Relaxed structures from a DFT study of these cases:
- an O vacancy with added H near the interface of amorphous Al2O3 on amorphous InGaZnO4
- an O vacancy near the interface of amorphous Al2O3 on amorphous InGaZnO4

They can include metastable forms and reference structures, such as a clean host or a free molecule. Learned potentials proposed many of the starting structures, and made any amorphous part.

A periodic cell (Al52Ga20HIn20O157Zn20, charge +3), relaxed in r2SCAN:
270
Lattice="11 0 0 0 11 0 0 0 25.6374" pbc="T T T"
O 7.555 9.461 0.248
O 0.285 9.92 0.224
Ga 8.301 3.711 0.286
In 2.577 3.958 0.473
O 5.683 7.168 0.64
Zn 6.963 0.243 0.733
Zn 3.564 0.556 0.697
Ga 5.702 5.291 1.047
O 8.963 5.306 1.038
In 9.407 9.107 1.039
In 10.933 6.147 1.14
In 3.579 7.496 1.108
O 5.864 3.245 1.162
O 1.404 7.72 1.164
O 3.849 5.362 1.372
O 9.098 2.66 1.616
Zn 0.002 2.934 1.63
O 0.414 0.995 1.732
O 3.129 2.22 1.676
O 3.295 9.9 1.703
Zn 1.427 9.655 1.83
O 0.911 4.536 2.189
O 5.793 0.322 2.416
O 8.719 10.652 2.426
O 9.613 7.546 2.527
Ga 5.724 2.163 2.563
O 6.401 5.618 2.843
Zn 8.422 5.824 2.861
Ga 10.295 0.373 3.022
O 4.29 7.757 3.116
Ga 2.841 2.098 3.455
Zn 8.823 2.958 3.484
O 0.313 9.774 3.458
In 4.215 9.953 3.556
O 7.107 2.196 3.815
O 1.039 6.783 3.806
O 4.584 2.778 3.914
Zn 4.948 4.792 3.896
Ga 1.325 4.944 3.975
Ga 10.675 8.015 3.962
In 7.316 10.987 4.11
O 9.355 4.632 4.227
O 1.594 3.086 4.298
Zn 2.868 7.195 4.313
In 6.031 7.413 4.283
O 2.901 0.528 4.441
O 10.044 1.519 4.447
O 3.195 5.258 4.593
O 5.94 9.493 4.591
O 7.91 7.025 5.02
Zn 1.439 10.198 5.004
O 2.906 8.957 5.119
Ga 5.861 2.584 5.441
O 6.194 4.416 5.496
O 8.679 10.1 5.45
Zn 0.148 2.943 5.569
O 10.648 8.232 5.771
In 8.29 5.123 5.912
O 6.771 1.088 6
O 0.861 4.935 5.973
O 5.022 6.962 6.124
In 9.654 0.596 6.415
In 2.829 4.165 6.415
Zn 2.957 1.021 6.476
O 4.295 2.5 6.585
In 8.646 8.322 6.587
Zn 0.323 6.629 6.685
O 0.662 10.831 6.66
In 3.888 8.474 6.902
O 1.638 2.456 7.014
O 9.794 2.654 7.003
Zn 5.667 5.513 7.296
O 4.178 10.626 7.284
O 9.423 6.417 7.357
O 1.763 7.831 7.568
In 6.404 10.961 7.666
O 7.461 4.521 7.764
O 7.054 8.965 7.825
Ga 0.759 9.395 7.797
O 4.051 4.625 8.089
O 8.471 0.555 8.232
In 8.12 2.676 8.48
Ga 4.473 2.795 8.506
In 0.306 2.947 8.558
O 10.092 9.22 8.623
O 6.136 1.971 8.665
Zn 8.567 5.632 8.953
O 4.182 8.549 9.014
O 5.975 6.264 9.202
O 1.945 9.962 9.23
Ga 3.865 10.485 9.159
O 3.396 1.392 9.404
O 9.579 3.926 9.525
Zn 2.336 7.905 9.546
In 6.268 8.293 9.628
O 1.795 3.736 9.777
O 10.826 1.384 9.893
O 5.674 10.528 9.861
In 9.286 0.025 10.09
Ga 9.993 8.032 10.058
Zn 1.51 0.529 10.159
Ga 4.755 5.334 10.191
O 0.561 7.131 10.191
O 8.372 7.143 10.192
O 4.658 3.49 10.383
Zn 6.114 1.428 10.571
O 3.228 6.452 10.618
O 8.064 1.647 10.809
In 1.359 5.396 10.918
Ga 3.007 2.77 10.953
O 9.829 9.418 11.347
In 9.545 3.064 11.494
O 2.05 1.389 11.761
Zn 7.535 6.328 11.822
O 3.283 9.258 11.825
O 5.431 5.947 11.938
Ga 4.228 7.518 11.926
O 5.875 8.52 11.908
O 5.041 1.207 12.173
O 0.065 4.303 12.157
O 8.084 4.484 12.21
Zn 4.953 10.296 12.223
O 2.745 4.126 12.339
O 10.047 1.336 12.846
H 7.777 1.918 12.861
Ga 0.881 1.078 13.133
Ga 9.824 8.728 13.08
O 8.243 7.684 13.161
Ga 2.227 8.963 13.333
Al 1.289 3.935 13.35
Zn 4.088 5.149 13.373
O 0.549 7.938 13.383
O 3.324 7.207 13.497
Al 7.201 4.156 13.643
Ga 5.478 1.992 13.709
O 5.489 3.8 13.742
Ga 6.662 8.45 13.742
O 7.539 2.24 13.759
O 1.332 10.535 13.945
O 6.217 10.216 14.007
O 1.16 2.489 14.241
O 1.371 5.253 14.409
O 9.516 9.806 14.522
In 9.228 0.886 14.783
Al 0.719 6.816 14.794
O 7.348 5.426 14.861
O 3.129 9.208 15.022
O 5.728 7.574 15.178
O 5.189 1.419 15.412
O 4.076 5.671 15.369
Al 3.674 7.506 15.384
O 10.139 7.066 15.511
Al 6.11 10.894 15.644
Al 1.914 10.314 15.725
Al 5.767 5.635 15.84
O 2.972 3.368 15.87
Al 2.344 5.064 16.041
Al 8.521 6.378 15.971
O 1.998 6.964 15.979
Al 9.819 8.827 16.005
O 10.405 1.947 16.109
Al 1.306 2.481 16.084
O 7.77 0.227 16.176
O 2.101 0.927 16.317
O 8.159 8.174 16.265
O 0.409 9.538 16.412
Al 4.47 2.735 16.507
O 0.58 4.13 16.606
O 5.729 4.013 16.71
O 5.501 9.713 16.765
Al 9.859 3.439 16.925
O 8.86 4.925 16.918
Al 6.492 8.182 16.91
O 8.051 2.634 17.228
O 6.735 6.319 17.25
O 4.08 7.629 17.31
Al 7.284 4.152 17.574
O 2.683 10.054 17.638
Al 7.881 1.002 17.8
O 2.596 5.163 17.83
Al 4.198 9.284 17.881
O 4.211 1.849 17.976
Al 0.933 9.458 18.147
Al 2.545 0.942 18.203
O 1.42 2.413 18.177
Al 2.777 6.829 18.296
Al 1.184 4.247 18.505
O 6.447 0.423 18.642
O 1.374 7.831 18.612
O 10.18 8.954 18.631
O 9.352 0.666 18.725
O 10.118 3.309 18.693
O 6.769 8.42 18.675
O 0.857 0.085 18.929
O 0.058 5.583 18.895
Al 10.871 1.7 18.961
Al 7.213 6.696 19.102
O 7.479 4.63 19.267
O 8.937 6.686 19.301
Al 10.697 7.289 19.3
Al 9.432 4.906 19.382
Al 5.072 1.396 19.511
O 4.568 9.265 19.637
Al 9.493 10.176 19.705
Al 6.387 9.869 19.82
O 3.319 0.727 19.921
O 3.486 6.688 19.93
O 1.895 4.168 20.286
O 5.961 6.29 20.29
O 5.969 2.713 20.444
O 7.993 10.12 20.532
O 0.453 1.8 20.639
Al 4.867 7.665 20.746
Al 1 0.069 20.825
Al 6.125 4.536 20.776
O 5.574 0.258 20.907
O 2.049 9.622 20.861
Al 2.954 5.407 21.009
O 0.073 7.352 21.033
Al 3.753 10.303 21.023
O 9.758 4.63 21.075
O 10.434 10.298 21.146
O 6.244 8.675 21.436
Al 1.364 2.983 21.492
O 4.378 4.507 21.615
Al 6.58 1.578 21.822
Al 1.644 8.074 21.783
Al 0.085 5.704 21.905
O 3.665 8.256 21.998
O 1.882 6.238 22.142
Al 7.595 9.55 22.165
O 8.237 2.27 22.251
O 7.163 4.802 22.288
Al 8.8 4.077 22.44
O 2.724 2.374 22.495
O 1.048 0.298 22.626
O 0.565 3.983 22.664
O 3.887 10.869 22.807
Al 4.148 3.323 22.918
Al 10.605 10.154 22.934
O 7.01 0.054 23.037
O 9.056 9.02 23.037
O 5.607 2.336 23.136
O 9.863 5.871 23.222
Al 2.501 0.802 23.345
O 0.745 8.732 23.294
O 5.018 6.412 23.568
Al 4.16 7.896 23.638
Al 6.57 5.735 23.689
Al 9.3 7.408 23.808
Al 5.371 10.806 23.786
Al 8.678 1.633 23.87
O 9.999 0.494 24.207
O 9.317 3.474 24.178
O 7.585 7.121 24.201
O 5.391 9.092 24.247
Al 0.089 3.979 24.325
O 4.067 3.461 24.686
O 2.861 8.06 24.8
O 2.168 0.57 25.015
Al 5.724 2.633 25.018
Al 1.065 8.37 25.034
O 6.693 4.574 25.064
O 7.509 1.929 25.199
O 1.017 5.175 25.216
Al 6.573 8.193 25.204
O 5.22 0.791 25.275
O 0.588 2.613 25.347
O 10.264 7.664 25.283
Al 0.448 0.769 25.494

A periodic cell (Al52Ga20HIn20O157Zn20, charge +3), relaxed in r2SCAN:
270
Lattice="11 0 0 0 11 0 0 0 25.6374" pbc="T T T"
O 7.551 9.464 0.235
O 0.272 9.903 0.203
Ga 8.285 3.711 0.312
In 2.563 3.952 0.5
O 5.664 7.161 0.634
Zn 6.975 0.251 0.736
Zn 3.569 0.549 0.71
In 9.398 9.092 1.041
Ga 5.688 5.287 1.061
O 8.938 5.306 1.059
In 3.558 7.492 1.119
O 5.859 3.242 1.164
In 10.916 6.133 1.153
O 1.382 7.712 1.154
O 3.835 5.363 1.363
O 9.103 2.65 1.616
O 0.41 0.961 1.735
O 3.124 2.207 1.685
Zn 0.008 2.902 1.664
O 3.294 9.879 1.695
Zn 1.422 9.652 1.818
O 0.919 4.518 2.174
O 5.791 0.317 2.399
O 8.718 10.643 2.407
O 9.616 7.535 2.521
Ga 5.728 2.156 2.568
O 6.39 5.6 2.849
Zn 8.416 5.817 2.901
Ga 10.293 0.343 3.035
O 4.287 7.734 3.114
Ga 2.843 2.079 3.469
Zn 8.829 2.939 3.493
O 0.32 9.751 3.451
In 4.215 9.929 3.556
O 7.113 2.183 3.81
O 1.049 6.756 3.774
O 4.584 2.761 3.92
Zn 4.962 4.771 3.933
Ga 1.326 4.918 3.974
Ga 10.689 7.99 3.954
In 7.316 10.971 4.105
O 9.367 4.611 4.235
O 1.558 3.054 4.267
Zn 2.875 7.161 4.32
In 6.034 7.389 4.286
O 2.908 0.504 4.44
O 10.044 1.501 4.443
O 3.194 5.223 4.596
O 5.953 9.463 4.56
O 7.921 6.979 5.002
Zn 1.451 10.167 5
O 2.916 8.926 5.113
O 8.709 10.083 5.413
Ga 5.846 2.555 5.454
O 6.208 4.382 5.514
Zn 0.151 2.935 5.585
O 10.654 8.201 5.755
In 8.312 5.085 5.936
O 6.714 1.028 5.961
O 0.869 4.926 5.964
O 5.015 6.922 6.113
In 9.678 0.576 6.41
In 2.829 4.16 6.441
Zn 2.946 1.002 6.498
O 4.282 2.489 6.594
In 8.655 8.305 6.565
Zn 0.326 6.613 6.695
O 0.689 10.81 6.651
In 3.898 8.445 6.903
O 1.635 2.454 7.013
O 9.787 2.649 7.002
Zn 5.688 5.489 7.307
O 4.171 10.593 7.276
O 9.431 6.398 7.363
O 1.769 7.809 7.555
In 6.409 10.932 7.656
O 7.479 4.493 7.787
O 7.04 8.92 7.776
Ga 0.778 9.386 7.806
O 4.059 4.612 8.105
O 8.469 0.508 8.17
In 8.136 2.643 8.52
Ga 4.481 2.769 8.522
In 0.301 2.931 8.574
O 10.093 9.189 8.587
O 6.135 1.942 8.651
Zn 8.603 5.594 8.972
O 4.196 8.514 9.014
O 5.963 6.248 9.198
O 1.967 9.91 9.235
Ga 3.892 10.446 9.156
O 3.421 1.351 9.405
Zn 2.329 7.873 9.53
O 9.611 3.916 9.571
In 6.287 8.273 9.611
O 10.907 1.26 9.741
O 1.809 3.716 9.776
O 5.716 10.488 9.826
In 9.326 0.01 10.03
Ga 9.972 8.012 10.028
Zn 1.585 0.509 10.152
Ga 4.711 5.333 10.159
O 0.532 7.106 10.166
O 8.345 7.138 10.177
O 4.649 3.487 10.388
Zn 6.165 1.382 10.569
O 8.115 1.678 10.616
O 3.186 6.443 10.621
In 1.307 5.367 10.898
Ga 3.014 2.776 10.974
O 9.816 9.404 11.307
In 9.421 3.06 11.589
O 2.098 1.371 11.765
Zn 7.488 6.34 11.819
O 3.296 9.284 11.834
O 5.388 5.961 11.915
Ga 4.208 7.522 11.923
O 5.865 8.521 11.931
O 5.184 1.206 12.207
O 0.036 4.277 12.158
O 8.074 4.551 12.248
O 2.725 4.136 12.348
Zn 4.958 10.317 12.276
O 10.069 1.303 12.746
Ga 9.804 8.76 13.044
Ga 0.878 1.079 13.094
O 8.245 7.685 13.171
Al 1.266 3.947 13.346
Zn 4.147 5.085 13.324
Ga 2.224 8.972 13.327
O 0.523 7.959 13.397
O 3.292 7.235 13.501
Ga 5.787 1.995 13.71
Al 7.292 4.13 13.728
Ga 6.661 8.451 13.736
O 5.552 3.82 13.772
O 1.323 10.543 13.93
O 7.663 2.382 13.959
O 6.231 10.206 14.04
O 1.126 2.49 14.222
O 1.332 5.248 14.435
O 9.487 9.859 14.472
In 9.122 0.985 14.668
Al 0.714 6.832 14.79
O 7.382 5.454 14.911
O 3.1 9.215 15.044
O 5.716 7.57 15.189
O 4.063 5.674 15.348
O 5.215 1.421 15.384
Al 3.664 7.514 15.365
O 10.152 7.082 15.571
Al 1.871 10.328 15.696
Al 6.112 10.904 15.662
Al 5.762 5.64 15.809
O 2.941 3.363 15.878
Al 9.782 8.883 15.937
Al 1.265 2.474 16.041
Al 2.375 5.07 16.014
Al 8.52 6.402 15.987
O 1.988 6.958 15.997
O 10.368 1.947 16.084
O 7.777 0.23 16.191
O 2.067 0.929 16.318
O 8.148 8.192 16.264
Al 4.471 2.715 16.444
O 0.368 9.562 16.412
O 0.545 4.122 16.64
O 5.703 4.026 16.704
O 5.485 9.72 16.776
Al 9.807 3.401 16.93
Al 6.475 8.192 16.903
O 8.884 4.964 16.992
O 8.049 2.679 17.278
O 6.723 6.318 17.269
O 4.059 7.637 17.314
Al 7.243 4.196 17.563
H 10.869 5.761 17.703
O 2.655 10.062 17.655
Al 7.876 1.021 17.787
O 2.562 5.173 17.831
O 4.209 1.848 17.94
Al 4.175 9.295 17.874
Al 0.899 9.488 18.136
Al 2.55 0.939 18.182
O 1.427 2.392 18.202
Al 2.738 6.855 18.271
Al 1.221 4.165 18.486
O 6.446 0.442 18.64
O 1.306 7.84 18.593
O 10.163 3.354 18.71
O 0.007 5.663 18.663
O 6.766 8.437 18.674
O 10.14 9.015 18.675
O 9.334 0.728 18.754
O 0.829 0.091 18.95
Al 10.871 1.706 18.979
Al 7.181 6.725 19.106
O 7.454 4.642 19.275
O 8.926 6.69 19.32
Al 10.624 7.409 19.346
Al 9.321 4.882 19.372
Al 5.071 1.42 19.486
O 4.553 9.281 19.633
Al 9.469 10.25 19.733
Al 6.373 9.89 19.813
O 3.309 0.76 19.903
O 3.427 6.719 19.923
O 1.774 4.249 20.286
O 5.919 6.3 20.275
O 5.956 2.732 20.436
O 7.969 10.151 20.545
O 0.44 1.807 20.657
Al 4.837 7.687 20.74
Al 0.993 0.07 20.84
Al 6.09 4.548 20.787
O 5.552 0.28 20.892
O 2.058 9.636 20.869
O 9.792 4.656 21.028
Al 2.922 5.438 21.012
O 0.111 7.307 21.013
Al 3.757 10.36 21.005
O 10.424 10.304 21.165
O 6.225 8.685 21.424
Al 1.327 3.003 21.505
O 4.331 4.506 21.588
Al 6.57 1.601 21.827
Al 1.677 8.083 21.805
Al 0.093 5.705 21.943
O 3.644 8.228 22.013
O 1.877 6.234 22.192
Al 7.567 9.563 22.171
O 8.234 2.304 22.253
O 7.16 4.829 22.27
Al 8.821 4.142 22.444
O 2.696 2.398 22.492
O 1.043 0.3 22.637
O 0.519 3.986 22.684
O 3.879 10.887 22.797
Al 4.124 3.345 22.926
O 6.975 0.066 23.025
O 9.034 9.025 23.033
Al 10.592 10.16 22.952
O 5.596 2.378 23.127
O 9.781 5.881 23.164
O 0.729 8.723 23.283
Al 2.494 0.815 23.354
O 4.996 6.378 23.554
Al 6.558 5.729 23.695
Al 4.15 7.867 23.65
Al 9.262 7.414 23.808
Al 5.352 10.797 23.792
Al 8.686 1.673 23.873
O 9.989 0.506 24.204
O 9.316 3.491 24.191
O 7.556 7.124 24.204
O 5.374 9.08 24.241
Al 0.089 3.934 24.36
O 4.042 3.457 24.692
O 2.844 8.042 24.796
O 2.17 0.554 25.02
Al 5.714 2.641 25.018
Al 1.048 8.35 25.029
O 6.681 4.567 25.062
O 7.503 1.936 25.195
O 0.99 5.166 25.213
Al 6.557 8.197 25.216
O 5.211 0.797 25.264
O 10.247 7.645 25.267
O 0.595 2.584 25.364
Al 0.447 0.748 25.504

A periodic cell (Al52Ga20HIn20O157Zn20, charge +3), relaxed in r2SCAN:
270
Lattice="11 0 0 0 11 0 0 0 25.6374" pbc="T T T"
O 7.554 9.478 0.235
O 0.279 9.914 0.213
Ga 8.301 3.728 0.316
In 2.571 3.957 0.499
Zn 6.992 0.265 0.742
Zn 3.586 0.542 0.714
O 5.681 7.18 0.67
In 9.398 9.102 1.04
Ga 5.693 5.295 1.073
O 8.956 5.316 1.08
In 10.927 6.14 1.149
In 3.567 7.497 1.117
O 5.854 3.243 1.173
O 1.388 7.716 1.166
O 3.841 5.369 1.373
O 9.11 2.656 1.616
Zn 0.011 2.919 1.643
O 0.418 0.981 1.732
O 3.135 2.206 1.685
O 3.293 9.879 1.704
Zn 1.421 9.655 1.827
O 0.931 4.525 2.165
O 5.78 0.314 2.402
O 8.709 10.665 2.392
O 9.6 7.554 2.528
Ga 5.703 2.153 2.566
O 6.388 5.596 2.864
Zn 8.419 5.833 2.913
Ga 10.287 0.362 3.017
O 4.272 7.729 3.123
Ga 2.826 2.077 3.462
Zn 8.811 2.944 3.485
O 0.303 9.763 3.451
In 4.202 9.924 3.567
O 7.096 2.187 3.804
O 1.009 6.749 3.784
O 4.566 2.76 3.924
Zn 4.942 4.769 3.927
Ga 1.305 4.912 3.975
Ga 10.667 8.005 3.962
In 7.303 10.968 4.088
O 9.365 4.603 4.244
O 1.538 3.048 4.258
Zn 2.839 7.158 4.289
In 6.018 7.381 4.29
O 2.892 0.502 4.438
O 10.024 1.499 4.438
O 3.174 5.222 4.597
O 5.943 9.457 4.562
O 7.908 6.964 4.999
Zn 1.429 10.182 5.003
O 2.876 8.916 5.105
Ga 5.84 2.553 5.446
O 8.683 10.062 5.398
O 6.193 4.38 5.516
Zn 0.128 2.925 5.574
O 10.635 8.199 5.771
In 8.295 5.069 5.938
O 6.72 1.031 5.954
O 0.853 4.912 5.968
O 5.009 6.909 6.122
In 9.642 0.565 6.391
In 2.816 4.15 6.436
Zn 2.946 1 6.482
O 4.276 2.486 6.588
In 8.628 8.289 6.556
Zn 0.303 6.596 6.695
O 0.643 10.795 6.652
In 3.837 8.401 6.89
O 1.623 2.438 6.996
O 9.768 2.631 6.994
O 4.17 10.567 7.225
Zn 5.673 5.463 7.307
O 9.407 6.387 7.363
O 1.728 7.785 7.574
In 6.391 10.916 7.629
O 7.462 4.471 7.792
O 7.025 8.913 7.775
Ga 0.732 9.361 7.794
O 4.041 4.591 8.116
O 8.45 0.483 8.162
In 8.121 2.616 8.515
Ga 4.452 2.736 8.521
O 6.112 1.909 8.647
In 0.291 2.905 8.557
O 10.066 9.183 8.631
Zn 8.6 5.566 8.972
O 4.154 8.498 8.984
Ga 3.847 10.439 9.085
O 5.933 6.218 9.212
O 1.933 9.916 9.201
O 3.38 1.321 9.342
O 9.614 3.897 9.551
Zn 2.293 7.906 9.582
In 6.237 8.245 9.577
O 10.876 1.264 9.77
O 1.774 3.699 9.784
O 5.649 10.448 9.842
In 9.316 10.97 10.024
Zn 1.57 0.516 10.132
Ga 4.654 5.299 10.136
Ga 9.931 7.994 10.065
O 0.505 7.119 10.213
O 8.306 7.111 10.173
O 4.611 3.451 10.388
Zn 6.16 1.377 10.562
O 8.104 1.642 10.6
O 3.153 6.415 10.603
In 1.264 5.357 10.895
Ga 2.977 2.794 11.005
O 9.733 9.361 11.357
In 9.44 3.02 11.555
O 2.107 1.354 11.752
Zn 7.398 6.285 11.754
O 3.179 9.182 11.762
O 5.341 5.908 11.92
Ga 4.156 7.451 11.938
O 5.801 8.497 11.939
Zn 4.833 10.253 11.968
O 5.103 1.099 12.129
O 7.981 4.463 12.109
O 10.977 4.31 12.181
O 2.659 4.17 12.345
O 10.095 1.306 12.743
Ga 0.902 1.095 13.106
Ga 9.76 8.703 13.098
O 8.181 7.6 13.229
Al 1.211 4.006 13.376
Zn 4.135 4.994 13.361
Ga 2.199 8.95 13.352
Al 7.128 3.941 13.513
O 3.265 7.254 13.526
O 0.471 7.948 13.518
O 5.424 3.584 13.61
Ga 5.727 1.76 13.679
Ga 6.627 8.529 13.707
O 7.599 2.257 13.854
O 1.367 10.562 13.936
O 6.324 10.284 14.061
O 1.157 2.519 14.211
H 7.714 6.122 14.289
O 1.309 5.304 14.468
O 9.489 9.857 14.483
O 7.173 5.367 14.609
In 9.123 0.989 14.652
Al 0.7 6.867 14.95
O 3.136 9.232 15.045
O 5.783 7.62 15.194
O 4.12 5.694 15.308
O 5.238 1.392 15.423
Al 3.698 7.533 15.362
Al 1.947 10.382 15.703
Al 6.183 10.914 15.705
O 2.996 3.393 15.832
Al 5.811 5.719 15.799
O 10.264 7.218 15.904
O 10.399 1.95 16.042
Al 1.312 2.501 16.038
Al 2.399 5.075 16.019
O 2.069 6.966 16.048
Al 9.837 9.023 16.017
O 7.846 0.222 16.22
O 2.156 0.984 16.312
Al 4.522 2.75 16.416
O 0.435 9.689 16.439
O 8.245 8.352 16.5
O 0.593 4.126 16.62
O 5.775 4.071 16.625
O 8.85 4.901 16.794
O 5.531 9.746 16.806
Al 9.863 3.419 16.874
Al 8.878 6.672 16.918
Al 6.518 8.238 16.921
O 6.81 6.369 17.219
O 8.07 2.638 17.277
O 4.148 7.647 17.306
Al 7.303 4.159 17.515
O 2.727 10.114 17.653
Al 7.933 1.002 17.816
O 2.637 5.158 17.819
O 4.274 1.929 17.945
Al 4.219 9.305 17.894
Al 2.609 1.009 18.184
O 1.447 2.431 18.194
Al 2.822 6.838 18.235
Al 0.99 9.53 18.151
Al 1.22 4.25 18.478
O 1.451 7.882 18.587
O 6.486 0.438 18.657
O 10.142 3.321 18.665
O 6.712 8.389 18.731
O 10.261 8.99 18.686
O 9.39 0.683 18.763
O 8.958 6.709 18.783
O 0.087 5.61 18.877
O 0.897 0.121 18.97
Al 10.91 1.714 18.967
Al 7.144 6.659 19.085
O 7.512 4.718 19.211
Al 9.461 4.878 19.309
Al 10.832 7.337 19.253
Al 5.126 1.456 19.481
O 4.56 9.31 19.662
Al 9.523 10.195 19.734
Al 6.39 9.89 19.834
O 3.374 0.813 19.894
O 3.508 6.697 19.896
O 1.892 4.188 20.281
O 5.973 6.303 20.345
O 6.008 2.767 20.445
O 8.009 10.079 20.53
O 0.446 1.829 20.661
Al 6.092 4.558 20.849
Al 4.851 7.701 20.754
Al 0.995 0.099 20.858
O 5.599 0.312 20.902
O 2.086 9.681 20.89
O 9.685 4.766 21.019
Al 2.944 5.438 20.988
O 0.044 7.393 20.997
Al 3.78 10.416 20.994
O 10.438 10.325 21.185
Al 1.357 3.017 21.498
O 6.214 8.713 21.469
O 4.355 4.532 21.631
Al 6.596 1.622 21.841
Al 1.665 8.111 21.796
Al 0.051 5.755 21.881
O 3.631 8.187 22.02
O 1.835 6.25 22.106
Al 7.588 9.572 22.18
O 8.256 2.321 22.266
O 7.158 4.828 22.321
O 2.697 2.418 22.531
Al 8.827 4.16 22.459
O 0.462 4 22.627
O 1.048 0.323 22.657
O 3.897 10.905 22.792
Al 4.134 3.355 22.947
O 7.003 0.079 23.034
Al 10.602 10.175 22.965
O 5.608 2.386 23.137
O 9.047 9.04 23.055
O 9.801 5.903 23.178
O 0.739 8.738 23.293
Al 2.507 0.823 23.366
O 5.002 6.391 23.621
Al 6.564 5.744 23.733
Al 4.15 7.879 23.657
Al 9.272 7.429 23.822
Al 5.372 10.807 23.79
Al 8.699 1.687 23.886
O 9.997 0.519 24.221
O 9.324 3.512 24.209
O 7.567 7.14 24.223
Al 0.105 3.958 24.328
O 5.37 9.095 24.255
O 4.061 3.467 24.709
O 2.846 8.053 24.806
O 2.185 0.553 25.031
Al 5.723 2.642 25.032
Al 1.055 8.362 25.037
O 6.699 4.587 25.098
O 7.511 1.949 25.203
O 1.009 5.177 25.199
Al 6.554 8.209 25.227
O 5.224 0.802 25.267
O 0.613 2.602 25.343
O 10.258 7.656 25.279
Al 0.461 0.761 25.501
